Relaxed point defects in TeSe2MgCa2 (Immm)

Each is one defect in a periodic cell, named by the atoms that it adds and removes. Nearby atoms may have rearranged, and its site needn't be the most stable one. Unless it was free, the lattice is the bulk crystal's, which may come from another functional.

Mg in place of one Se atom (Ca16Mg9Se15Te8, charge +4), loosely relaxed in r2SCAN+rVV10:
48
Lattice="8.371 0 -5.904 -8.371 0 -5.904 0 12.554 0" pbc="T T T"
Te -0.002 0.164 -11.801
Se -0.004 8.682 -11.796
Te -2.003 6.161 -9.218
Te 1.99 6.155 -9.239
Se -2.095 1.902 -8.893
Se 2.092 1.902 -8.892
Ca 0 8.621 -8.902
Se -2.123 10.591 -8.859
Se 2.119 10.589 -8.858
Mg -0.002 12.49 -8.89
Ca -4.194 3.901 -8.835
Ca 4.187 3.903 -8.832
Ca -4.195 8.545 -8.837
Ca 4.192 8.54 -8.841
Ca -0.004 3.822 -8.724
Mg -1.92 6.264 -6.134
Mg 1.917 6.261 -6.117
Ca -6.069 2.136 -5.904
Ca -2.013 2.14 -5.905
Ca 2.015 2.143 -5.906
Ca 6.069 2.141 -5.905
Se -3.869 4.237 -5.876
Se 3.868 4.24 -5.875
Se -0.002 4.369 -5.925
Se -0.002 8.089 -5.909
Se -3.868 8.249 -5.889
Se 3.861 8.246 -5.888
Ca -1.985 10.317 -5.906
Ca 1.979 10.319 -5.907
Ca -6.198 10.426 -5.901
Ca 6.193 10.428 -5.902
Te -4.073 12.514 -5.904
Te 0.001 12.532 -5.898
Te 4.071 12.517 -5.906
Mg -5.272 6.264 -5.828
Mg 5.276 6.264 -5.816
Ca -0.002 3.81 -3.14
Mg -4.189 12.48 -2.954
Mg 4.183 12.48 -2.954
Se -2.092 1.895 -2.914
Se 2.089 1.894 -2.912
Ca -0.001 8.638 -2.942
Se -2.117 10.59 -2.944
Se 2.11 10.593 -2.946
Mg -0.004 12.496 -2.903
Te -1.971 6.126 -2.421
Te 1.969 6.129 -2.429
Mg 0.007 6.306 -0.328

Mg in place of one Se atom (Ca16Mg9Se15Te8, charge -2), relaxed in r2SCAN+rVV10:
48
Lattice="8.371 0 -5.904 -8.371 0 -5.904 0 12.554 0" pbc="T T T"
Se -0.014 8.369 -11.796
Ca 0.003 4.199 -9.169
Se -2.041 1.962 -8.96
Se 2.047 1.965 -8.957
Mg 0.003 0.046 -8.915
Ca -0.009 8.556 -8.899
Ca -4.245 8.524 -8.767
Ca 4.239 8.533 -8.763
Se -2.117 10.638 -8.834
Se 2.105 10.637 -8.837
Te -2.129 6.345 -8.58
Te 2.123 6.356 -8.562
Se -0.003 4.265 -6.057
Te -4.239 0.028 -5.971
Te 4.222 0.034 -5.971
Ca -2.059 2.178 -6.032
Ca 2.055 2.193 -6.029
Ca -6.33 2.44 -6.034
Ca 6.339 2.433 -6.03
Se -3.98 4.242 -5.924
Se 3.996 4.252 -5.92
Ca -6.322 10.331 -5.874
Ca -2.136 10.295 -5.882
Ca 2.125 10.283 -5.883
Ca 6.313 10.346 -5.885
Te 0.007 12.491 -5.929
Mg -1.98 6.225 -5.765
Mg 1.954 6.215 -5.751
Se -4.227 8.274 -5.783
Se -0.008 8.295 -5.848
Se 4.232 8.284 -5.776
Mg -5.84 6.124 -5.57
Mg 5.86 6.145 -5.595
Ca -0.012 3.793 -3.25
Se -2.155 1.854 -3.061
Se 2.153 1.858 -3.057
Mg -4.211 0.012 -3.023
Mg 4.211 0.005 -3.02
Ca -4.231 3.985 -2.984
Ca 4.231 3.981 -2.992
Se -2.089 10.614 -2.951
Se 2.084 10.601 -2.953
Te -2.033 6.179 -2.872
Te 2.021 6.157 -2.856
Ca -0.004 8.517 -2.884
Mg 0 12.518 -2.939
Mg 0.004 5.084 -0.361
Te 0.009 0.07 -0.038

Mg in place of one Se atom (Ca16Mg9Se15Te8, charge +3, atomic moments summing to 0.3 μB), relaxed in r2SCAN+rVV10:
48
Lattice="8.371 0 -5.904 -8.371 0 -5.904 0 12.554 0" pbc="T T T"
Te -0.002 0.069 -11.804
Te -2.061 6.214 -9.102
Te 2.067 6.214 -9.069
Se -2.077 1.918 -8.892
Se 2.077 1.915 -8.893
Ca 0.005 8.57 -8.878
Se -2.098 10.594 -8.855
Se 2.098 10.599 -8.854
Mg -0.002 12.511 -8.883
Ca -4.185 3.917 -8.836
Ca 0.001 3.917 -8.813
Ca 4.18 3.916 -8.835
Ca -4.19 8.56 -8.826
Ca 4.189 8.563 -8.824
Mg -1.953 6.264 -6.038
Mg 1.936 6.263 -6.019
Ca -6.18 2.206 -5.913
Ca -2.044 2.173 -5.924
Ca 2.04 2.158 -5.924
Ca 6.178 2.205 -5.912
Se 3.935 4.246 -5.873
Se -3.949 4.264 -5.875
Se -0.005 4.356 -5.945
Se -0.007 8.116 -5.892
Se -3.923 8.267 -5.873
Se 3.917 8.273 -5.87
Se -8.349 8.42 -5.889
Ca -2.012 10.336 -5.898
Ca 2.004 10.341 -5.898
Ca 6.246 10.341 -5.892
Ca -6.239 10.358 -5.894
Te -4.138 12.542 -5.907
Te -0.005 12.548 -5.897
Te 4.144 12.535 -5.909
Mg -5.41 6.305 -5.808
Mg 5.37 6.289 -5.818
Ca -0.001 3.836 -3.133
Mg -4.191 12.493 -2.956
Mg 4.193 12.491 -2.96
Se -2.093 1.899 -2.932
Se 2.092 1.896 -2.931
Ca 0.005 8.602 -2.938
Se -2.099 10.593 -2.937
Se 2.101 10.599 -2.94
Mg -0.001 12.503 -2.911
Te -2.032 6.176 -2.576
Te 2.03 6.172 -2.587
Mg -0.014 5.959 -0.468

Mg in place of one Se atom (Ca16Mg9Se15Te8, charge +1, atomic moments summing to 0.3 μB), relaxed in r2SCAN+rVV10:
48
Lattice="8.371 0 -5.904 -8.371 0 -5.904 0 12.554 0" pbc="T T T"
Se -2.075 1.933 -8.892
Se 2.076 1.926 -8.891
Ca 4.181 3.96 -8.858
Te -2.099 6.26 -8.861
Te 2.099 6.253 -8.891
Ca 0.005 8.536 -8.871
Se -2.09 10.604 -8.86
Se 2.093 10.608 -8.857
Mg 0.001 12.533 -8.886
Ca 0 3.982 -8.842
Ca 4.195 8.549 -8.841
Ca -4.195 8.554 -8.841
Te -4.197 0.006 -5.912
Te 4.209 0.001 -5.914
Te 8.364 0.058 -5.908
Ca -2.071 2.195 -5.933
Ca 2.07 2.174 -5.934
Ca -6.264 2.329 -5.924
Ca 6.258 2.34 -5.924
Se -4.02 4.267 -5.898
Se 0.002 4.306 -5.948
Se 3.983 4.262 -5.898
Mg -5.637 6.268 -5.855
Mg -1.979 6.277 -5.889
Mg 1.965 6.268 -5.899
Se -8.347 8.215 -5.9
Se 0.007 8.203 -5.895
Se -4.088 8.281 -5.886
Se 4.078 8.276 -5.889
Ca -6.29 10.314 -5.897
Ca -2.067 10.316 -5.903
Ca 2.068 10.324 -5.902
Ca 6.298 10.291 -5.899
Te -0.002 12.536 -5.907
Mg 5.599 6.241 -5.825
Ca 0.006 3.915 -3.106
Se -2.086 1.919 -2.953
Se 2.089 1.909 -2.953
Ca 4.183 3.96 -2.95
Mg -4.189 12.52 -2.961
Mg 4.191 12.519 -2.965
Te -2.067 6.223 -2.877
Te 2.071 6.227 -2.872
Ca 0.004 8.54 -2.931
Se -2.088 10.601 -2.947
Se 2.088 10.609 -2.947
Mg -0.001 12.523 -2.927
Mg -0.038 5.479 -0.178

Mg in place of one Se atom (Ca16Mg9Se15Te8, charge -1, atomic moments summing to 0.3 μB), loosely relaxed in r2SCAN+rVV10:
48
Lattice="8.371 0 -5.904 -8.371 0 -5.904 0 12.554 0" pbc="T T T"
Se -0.009 8.286 -11.791
Ca 0.004 4.11 -9.023
Mg 0 0.014 -8.901
Se -2.054 1.947 -8.935
Se 2.062 1.944 -8.931
Ca -0.004 8.54 -8.874
Ca -4.22 8.531 -8.797
Ca 4.218 8.538 -8.795
Se -2.106 10.624 -8.841
Se 2.099 10.625 -8.842
Te -2.132 6.32 -8.668
Te 2.128 6.327 -8.656
Ca -2.064 2.179 -5.993
Ca 2.064 2.18 -5.992
Ca -6.334 2.451 -6.004
Ca 6.334 2.455 -6
Se -0.001 4.268 -6.015
Te -4.235 0.027 -5.946
Te 4.232 0.028 -5.944
Se -3.981 4.239 -5.92
Se 3.977 4.247 -5.914
Se 0 8.279 -5.859
Ca -6.322 10.315 -5.882
Ca -2.125 10.291 -5.89
Ca 2.118 10.292 -5.888
Ca 6.314 10.319 -5.888
Te -0.004 12.504 -5.918
Mg 1.968 6.244 -5.815
Mg -1.984 6.255 -5.834
Se -4.206 8.264 -5.827
Se 4.203 8.268 -5.825
Mg -5.762 6.143 -5.679
Mg 5.772 6.147 -5.706
Ca -0.007 3.853 -3.168
Se -2.136 1.88 -3.024
Se 2.131 1.878 -3.023
Ca -4.216 3.98 -2.977
Ca 4.21 3.977 -2.981
Mg -4.201 12.545 -2.995
Mg 4.199 12.537 -2.997
Te -2.059 6.204 -2.927
Te 2.051 6.195 -2.9
Ca -0.002 8.518 -2.898
Se -2.085 10.609 -2.949
Se 2.083 10.604 -2.947
Mg 0.001 12.531 -2.934
Mg 0.003 5.253 -0.257
Te -0.001 0.072 -0.021

Mg in place of one Te atom (Ca16Mg9Se16Te7, charge +2), loosely relaxed in r2SCAN+rVV10:
48
Lattice="8.371 0 -5.904 -8.371 0 -5.904 0 12.554 0" pbc="T T T"
Se 0.032 4.348 -11.777
Se 0.025 8.207 -11.779
Mg -0.03 0.003 -9.006
Mg 4.123 0.003 -8.869
Se -2.063 1.934 -8.854
Se 2.08 1.905 -8.907
Ca 4.182 4.013 -8.851
Te -2.087 6.276 -8.855
Ca 4.185 8.543 -8.851
Se -2.06 10.623 -8.856
Se 2.086 10.651 -8.905
Mg -4.092 0.001 -8.83
Ca -4.194 4.043 -8.797
Ca 0.029 4.036 -8.809
Te 2.112 6.28 -8.841
Ca -4.19 8.512 -8.797
Ca 0.03 8.521 -8.811
Te 0.037 0 -6.093
Te -4.217 -0.001 -5.883
Te 4.394 0.002 -5.91
Ca -6.332 2.234 -5.913
Ca -2.087 2.257 -5.871
Ca 2.126 2.271 -5.938
Se -4.188 4.298 -5.872
Se -0.008 4.319 -5.869
Se 4.086 4.408 -5.884
Mg -6.242 6.275 -5.861
Mg -2.099 6.278 -5.887
Mg 1.988 6.277 -5.869
Mg 6.283 6.284 -5.9
Se 4.089 8.147 -5.884
Se -0.007 8.236 -5.87
Se -4.185 8.256 -5.872
Ca -6.333 10.319 -5.913
Ca -2.088 10.298 -5.872
Ca 2.124 10.282 -5.938
Ca 6.179 2.602 -5.755
Ca 6.176 9.96 -5.757
Mg 0.378 12.553 -3.428
Se 2.132 1.91 -2.967
Se 2.138 10.643 -2.968
Ca 0.03 4.037 -2.927
Te -2.094 6.277 -2.929
Te 2.102 6.28 -2.898
Ca 0.032 8.519 -2.926
Se -1.969 1.862 -2.815
Se -1.962 10.694 -2.811
Mg -1.075 0.004 -0.917

Mg in place of one Te atom (Ca16Mg9Se16Te7, charge +4), loosely relaxed in r2SCAN+rVV10:
48
Lattice="8.371 0 -5.904 -8.371 0 -5.904 0 12.554 0" pbc="T T T"
Se -2.102 1.858 -8.871
Se 1.792 2.118 -8.878
Se 1.782 10.443 -8.878
Se -2.106 10.692 -8.87
Ca -4.107 3.989 -8.809
Ca -0.05 4.189 -8.802
Te -2.137 6.284 -8.835
Te 2.172 6.282 -8.832
Ca -0.053 8.366 -8.802
Ca -4.112 8.567 -8.808
Mg -4.111 0 -8.736
Mg 2.881 0.001 -8.712
Mg -0.306 12.548 -8.568
Te 4.343 0.003 -6.298
Te 0.077 0.001 -5.857
Ca -1.972 2.347 -5.851
Ca 2.138 2.346 -5.859
Ca 6.311 2.444 -5.862
Se 4.214 4.339 -5.871
Se -8.291 4.352 -5.856
Se 0.082 4.375 -5.857
Mg 2.137 6.278 -5.89
Mg 6.342 6.28 -5.886
Se -8.298 8.205 -5.857
Se 0.08 8.181 -5.854
Se 4.214 8.217 -5.871
Ca 6.306 10.115 -5.862
Ca 2.135 10.212 -5.859
Ca -6.151 2.446 -5.848
Se -4.054 4.336 -5.843
Mg -6.181 6.277 -5.829
Mg -1.981 6.276 -5.823
Se -4.054 8.219 -5.844
Ca -6.155 10.108 -5.849
Ca -1.976 10.21 -5.85
Te -4.18 0.001 -5.427
Mg 0.456 0.006 -3.148
Mg -2.734 -0.001 -2.986
Ca -4.111 4.04 -2.905
Ca 0.212 4.192 -2.909
Te -2.013 6.277 -2.884
Te 2.289 6.28 -2.875
Ca 0.213 8.362 -2.907
Ca -4.103 8.516 -2.907
Se 2.256 1.865 -2.835
Se -1.624 2.11 -2.842
Se -1.63 10.439 -2.84
Se 2.254 10.693 -2.835

Mg in place of one Te atom (Ca16Mg9Se16Te7, charge -2), loosely relaxed in r2SCAN+rVV10:
48
Lattice="8.371 0 -5.904 -8.371 0 -5.904 0 12.554 0" pbc="T T T"
Mg -0.008 0.026 -9.008
Ca -0.004 3.907 -8.87
Ca 4.185 4.063 -8.853
Ca 0.008 8.643 -8.883
Se -2.203 1.988 -8.786
Se 2.19 1.986 -8.79
Ca -4.195 4.065 -8.847
Te -2.033 6.276 -8.84
Te 2.036 6.273 -8.839
Se -2.176 10.562 -8.808
Se 2.198 10.568 -8.809
Te -4.36 0.001 -5.917
Te 0 0.001 -5.908
Ca -2.155 2.241 -5.897
Ca 2.159 2.24 -5.903
Ca -6.412 2.335 -5.899
Ca 6.405 2.332 -5.889
Se -0.003 4.304 -5.904
Se -4.229 4.362 -5.899
Se 4.226 4.359 -5.9
Se 8.351 4.462 -5.907
Mg -6.273 6.273 -5.91
Mg -2.1 6.281 -5.911
Mg 2.102 6.269 -5.909
Mg 6.277 6.276 -5.91
Se -8.351 8.088 -5.914
Se -4.223 8.191 -5.922
Se 0.004 8.248 -5.917
Se 4.229 8.186 -5.923
Ca -6.402 10.215 -5.931
Ca 6.409 10.213 -5.923
Ca -2.157 10.313 -5.918
Ca 2.156 10.311 -5.924
Te 4.359 12.552 -5.907
Se -2.199 1.984 -3.015
Se 2.178 1.988 -3.015
Te -2.039 6.283 -2.98
Te 2.034 6.278 -2.98
Ca -4.186 8.489 -2.968
Ca 4.195 8.486 -2.977
Se -2.191 10.565 -3.032
Se 2.208 10.564 -3.036
Mg 4.186 12.543 -2.961
Mg -4.181 12.551 -2.96
Ca -0.007 3.91 -2.938
Ca 0.007 8.652 -2.95
Mg 0.009 12.552 -2.822
Mg 0.001 12.548 -0.013

Mg in place of one Te atom (Ca16Mg9Se16Te7, charge +3, atomic moments summing to 0.3 μB), relaxed in r2SCAN+rVV10:
48
Lattice="8.371 0 -5.904 -8.371 0 -5.904 0 12.554 0" pbc="T T T"
Mg 3.768 0.001 -8.963
Se -2.01 1.888 -8.861
Se 1.986 1.913 -8.896
Te -2.04 6.277 -8.863
Se 1.987 10.642 -8.894
Se -2.008 10.67 -8.861
Mg -3.971 0.002 -8.81
Ca 0.003 4.037 -8.814
Ca -4.117 4.096 -8.803
Ca 4.14 4.097 -8.829
Te 2.058 6.277 -8.842
Ca -4.117 8.46 -8.802
Ca 0.004 8.519 -8.815
Ca 4.142 8.459 -8.829
Mg -0.014 0.002 -8.59
Te 4.381 0.002 -5.979
Te -4.244 0 -5.88
Ca -2.09 2.289 -5.864
Ca 2.125 2.319 -5.918
Ca -6.229 2.355 -5.911
Se -8.325 4.331 -5.879
Se -4.151 4.349 -5.867
Se 0.007 4.326 -5.875
Se 4.114 4.413 -5.87
Mg -6.23 6.275 -5.875
Mg -2.05 6.278 -5.862
Mg 2.011 6.277 -5.857
Mg 6.285 6.281 -5.913
Se 4.113 8.141 -5.869
Se -8.33 8.225 -5.88
Se -4.152 8.207 -5.867
Se 0.006 8.229 -5.875
Ca -6.232 10.2 -5.911
Ca 2.122 10.235 -5.918
Ca -2.092 10.266 -5.862
Te 0.027 0.001 -5.78
Ca 6.205 2.583 -5.789
Ca 6.199 9.974 -5.789
Mg 0.848 0.003 -3.186
Se 2.284 2.013 -2.939
Se -2.141 2.1 -2.896
Ca 0.043 4.059 -2.934
Te -2.081 6.277 -2.912
Te 2.123 6.278 -2.897
Ca 0.044 8.498 -2.934
Se -2.14 10.456 -2.892
Se 2.285 10.546 -2.939
Mg -1.709 0.001 -1.693

Mg in place of one Te atom (Ca16Mg9Se16Te7, charge +1, atomic moments summing to 0.3 μB), loosely relaxed in r2SCAN+rVV10:
48
Lattice="8.371 0 -5.904 -8.371 0 -5.904 0 12.554 0" pbc="T T T"
Se 0.003 4.326 -11.779
Se -0.009 8.233 -11.785
Mg -0.073 0.006 -9.131
Se 2.081 1.906 -8.91
Te -2.048 6.275 -8.854
Se 2.079 10.65 -8.917
Mg -4.041 0 -8.834
Se -2.073 1.952 -8.801
Ca 0.029 4.001 -8.811
Ca 4.163 4.024 -8.839
Ca -4.16 4.092 -8.791
Te 2.088 6.277 -8.837
Ca -4.151 8.462 -8.801
Ca 4.161 8.53 -8.847
Ca 0.028 8.552 -8.819
Se -2.069 10.607 -8.811
Mg 4.166 12.549 -8.849
Ca 2.117 2.271 -5.954
Ca 2.117 10.28 -5.962
Te 0.017 12.552 -6.019
Te -4.237 0 -5.896
Te 4.317 0.004 -5.884
Ca -6.364 2.206 -5.929
Se -4.21 4.306 -5.867
Se -0.016 4.32 -5.866
Se 4.1 4.416 -5.877
Mg -6.252 6.278 -5.858
Mg -2.119 6.278 -5.882
Mg 1.993 6.277 -5.854
Mg 6.242 6.285 -5.918
Se 4.105 8.14 -5.883
Se -4.211 8.247 -5.875
Se -0.019 8.235 -5.871
Ca -6.37 10.354 -5.939
Ca -2.102 2.251 -5.817
Ca 6.152 10.054 -5.753
Ca -2.107 10.305 -5.823
Ca 6.156 2.511 -5.736
Mg 0.697 12.547 -3.369
Se 2.247 2.019 -3.002
Se 2.256 10.531 -3.01
Ca -0.002 3.997 -2.921
Te -2.094 6.277 -2.94
Te 2.066 6.282 -2.886
Ca -0.004 8.562 -2.926
Se -2.109 1.932 -2.789
Se -2.117 10.618 -2.801
Mg -0.846 0.013 -1.071

Mg in place of one Te atom (Ca16Mg9Se16Te7, charge -1, atomic moments summing to 0.3 μB), relaxed in r2SCAN+rVV10:
48
Lattice="8.371 0 -5.904 -8.371 0 -5.904 0 12.554 0" pbc="T T T"
Mg -0.008 0.015 -8.948
Te -2.055 6.274 -8.85
Te 2.056 6.279 -8.85
Ca 0.002 8.602 -8.857
Se -2.174 1.982 -8.812
Se 2.162 1.983 -8.816
Ca -0.001 3.954 -8.849
Se -2.159 10.571 -8.822
Se 2.172 10.574 -8.826
Te -4.342 -0.001 -5.914
Te 0.001 -0.001 -5.909
Ca -2.143 2.249 -5.904
Ca 2.146 2.248 -5.908
Ca -6.34 2.347 -5.906
Ca 6.337 2.35 -5.902
Se -0.002 4.313 -5.908
Se -4.21 4.368 -5.906
Se 4.208 4.368 -5.906
Mg -6.265 6.277 -5.911
Mg -2.084 6.28 -5.911
Mg 2.086 6.271 -5.911
Mg 6.268 6.274 -5.911
Se -4.206 8.183 -5.916
Se 0.003 8.239 -5.913
Se 4.21 8.182 -5.917
Ca -6.334 10.199 -5.919
Ca 6.339 10.203 -5.916
Ca -2.144 10.304 -5.914
Ca 2.143 10.302 -5.918
Te 4.342 12.552 -5.908
Se -2.172 1.979 -2.997
Se 2.16 1.981 -3.001
Ca -0.001 3.952 -2.964
Ca -4.189 4.054 -2.956
Ca 4.179 4.054 -2.95
Te -2.056 6.275 -2.972
Te 2.057 6.279 -2.971
Ca -4.181 8.499 -2.962
Ca 4.193 8.498 -2.968
Ca 0.002 8.601 -2.972
Se -2.161 10.569 -3.005
Se 2.177 10.571 -3.009
Mg 4.186 12.548 -2.959
Mg -4.184 12.551 -2.959
Mg 0.009 12.552 -2.878
Se -0.002 4.409 -0.004
Se 0.003 8.142 -0.01
Mg 0.001 12.551 -0.01

Te in place of one Ca atom (Ca31Mg16Se32Te17, charge +2), relaxed in r2SCAN+rVV10:
96
Lattice="8.371 0 -11.8081 8.371 0 11.8081 8.371 -12.554 0" pbc="T T T"
Se 14.795 -10.501 -8.857
Ca 12.516 -8.583 -8.856
Te 14.671 -6.357 -8.856
Te 10.474 -6.285 -8.856
Ca 12.517 -4.001 -8.856
Se 10.476 -1.913 -8.857
Mg 8.371 -0.035 -8.857
Se 16.74 -8.174 -6.008
Te 16.74 -12.542 -5.91
Ca 14.638 -10.301 -5.889
Ca 18.842 -10.301 -5.889
Se 12.558 -8.226 -5.911
Mg 10.45 -6.29 -5.91
Mg 14.584 -6.239 -5.862
Se 8.369 -4.35 -5.904
Se 12.551 -4.353 -5.919
Ca 6.288 -2.262 -5.897
Ca 10.45 -2.263 -5.897
Se 14.648 -10.629 -2.957
Se 18.833 -10.63 -2.957
Ca 8.37 -8.572 -3.012
Ca 12.555 -8.553 -2.953
Te 14.663 -6.306 -2.961
Te 18.821 -6.304 -2.96
Ca 8.37 -4.023 -2.95
Ca 12.556 -4.04 -2.952
Ca 16.741 -4.023 -2.954
Se 6.264 -1.947 -2.954
Se 10.475 -1.948 -2.954
Se 14.635 -1.947 -2.951
Mg 4.184 -0.018 -2.953
Mg 8.369 -0.02 -2.951
Mg 12.555 -0.018 -2.953
Se 10.462 -10.63 -2.948
Ca 16.742 -8.571 -2.894
Te 6.293 -6.306 -2.944
Te 10.45 -6.304 -2.944
Te 8.369 -12.542 0.004
Ca 10.471 -10.301 -0.017
Ca 14.648 -10.305 -0.005
Ca 18.832 -10.305 -0.005
Ca 23.009 -10.301 -0.016
Se 12.55 -8.225 0.007
Se 16.74 -8.226 0.01
Se 20.93 -8.225 0.007
Mg 14.659 -6.29 0.005
Mg 18.821 -6.29 0.006
Mg 6.213 -6.238 -0.042
Mg 10.526 -6.237 -0.042
Se 4.181 -4.353 0.015
Se 8.369 -4.364 0.009
Se 12.558 -4.352 0.014
Se 16.74 -4.35 -0.001
Ca 2.079 -2.262 -0.008
Ca 6.282 -2.275 -0.016
Ca 10.455 -2.275 -0.016
Ca 14.659 -2.262 -0.008
Te 4.176 -0.002 0.044
Te 8.369 -0.015 0.007
Te 12.562 -0.002 0.045
Se 8.369 -8.174 0.105
Se 14.654 -10.648 2.951
Se 18.827 -10.647 2.951
Se 10.317 -10.502 2.951
Ca 12.594 -8.583 2.951
Ca 16.74 -8.555 2.951
Te 8.369 -8.461 2.951
Te 10.441 -6.356 2.952
Te 14.635 -6.284 2.951
Ca 8.369 -4.043 2.952
Ca 12.592 -4 2.952
Ca 16.74 -4.011 2.952
Se 6.308 -2.018 2.952
Se 10.429 -2.018 2.952
Se 14.632 -1.912 2.951
Mg 4.381 -0.158 2.951
Mg 12.356 -0.161 2.952
Mg 8.369 -0.012 2.952
Ca 14.648 -10.305 5.907
Ca 18.831 -10.306 5.907
Se 12.55 -8.225 5.896
Se 16.74 -8.226 5.892
Mg 14.659 -6.29 5.898
Mg 10.524 -6.238 5.946
Se 8.369 -4.364 5.895
Se 12.558 -4.353 5.889
Ca 6.282 -2.275 5.919
Ca 10.456 -2.275 5.919
Te 4.176 -0.002 5.858
Te 8.368 -0.016 5.896
Te 12.562 -0.002 5.858
Se 14.648 -10.629 8.86
Ca 12.555 -8.553 8.856
Ca 12.556 -4.04 8.856
Se 10.475 -1.947 8.857
Mg 8.369 -0.02 8.854

One Mg vacancy (Ca32Mg15Se32Te16, charge -2), relaxed in r2SCAN+rVV10:
95
Lattice="8.371 0 -11.8081 8.371 0 11.8081 8.371 -12.554 0" pbc="T T T"
Mg 16.754 -12.543 -8.861
Ca 12.571 -8.541 -8.856
Ca 12.571 -4.015 -8.856
Se 10.479 -1.939 -8.853
Se 14.653 -10.627 -8.848
Te 10.479 -6.278 -8.818
Te 14.642 -6.278 -8.839
Ca 14.665 -10.302 -5.904
Ca 18.85 -10.276 -5.916
Se 12.591 -8.242 -5.906
Se 16.738 -8.242 -5.904
Mg 14.664 -6.278 -5.905
Se 8.367 -4.313 -5.904
Se 12.591 -4.314 -5.905
Ca 6.293 -2.253 -5.904
Ca 10.479 -2.279 -5.892
Te 4.19 -0.001 -5.904
Te 8.396 -0.002 -5.904
Mg 10.479 -6.278 -5.834
Se 10.48 -10.61 -2.951
Se 14.677 -10.627 -2.961
Se 18.85 -10.617 -2.955
Ca 16.759 -8.541 -2.953
Te 10.48 -6.278 -3.015
Te 14.69 -6.278 -2.974
Ca 16.759 -4.015 -2.953
Se 6.282 -1.929 -2.96
Se 10.48 -1.946 -2.951
Se 14.676 -1.928 -2.961
Mg 12.575 -12.542 -2.947
Ca 8.391 -8.508 -2.906
Ca 12.569 -8.508 -2.905
Ca 8.391 -4.047 -2.906
Ca 12.569 -4.048 -2.905
Mg 8.383 -0.013 -2.947
Mg 12.575 -0.013 -2.947
Te 8.428 -12.521 0
Te 12.532 -12.521 0
Ca 14.714 -10.33 0
Ca 18.85 -10.291 0
Ca 22.986 -10.33 0
Ca 10.481 -10.156 0
Se 8.235 -8.309 0
Se 12.726 -8.307 0
Se 16.785 -8.208 0
Se 20.914 -8.211 0
Mg 6.416 -6.278 0
Mg 14.571 -6.277 0
Mg 18.858 -6.278 0
Se 4.173 -4.345 0
Se 16.785 -4.348 0
Se 8.235 -4.246 0
Se 12.726 -4.247 0
Ca 10.481 -2.397 0
Ca 2.108 -2.265 0
Ca 6.242 -2.225 0
Ca 14.716 -2.225 0
Te 8.424 -0.034 0
Te 12.534 -0.033 0
Mg 12.575 -12.542 2.947
Ca 8.391 -8.508 2.907
Ca 12.569 -8.507 2.905
Ca 8.391 -4.047 2.906
Ca 12.569 -4.048 2.905
Mg 8.383 -0.013 2.947
Mg 12.575 -0.013 2.947
Se 10.48 -10.61 2.951
Se 14.677 -10.627 2.961
Se 18.85 -10.617 2.955
Ca 16.759 -8.541 2.953
Te 10.48 -6.279 3.015
Te 14.69 -6.278 2.974
Ca 16.759 -4.015 2.953
Se 6.282 -1.929 2.96
Se 10.48 -1.946 2.951
Se 14.676 -1.928 2.961
Mg 10.479 -6.278 5.834
Ca 14.665 -10.302 5.904
Ca 18.85 -10.276 5.916
Se 12.591 -8.242 5.906
Se 16.738 -8.242 5.904
Mg 14.664 -6.278 5.905
Se 8.367 -4.313 5.904
Se 12.591 -4.314 5.905
Ca 6.293 -2.254 5.904
Ca 10.479 -2.28 5.892
Te 4.19 -0.001 5.904
Te 8.397 -0.003 5.904
Se 14.653 -10.627 8.848
Te 10.479 -6.278 8.818
Te 14.642 -6.277 8.839
Mg 16.754 -12.543 8.861
Ca 12.571 -8.541 8.856
Ca 12.571 -4.015 8.856
Se 10.479 -1.939 8.853
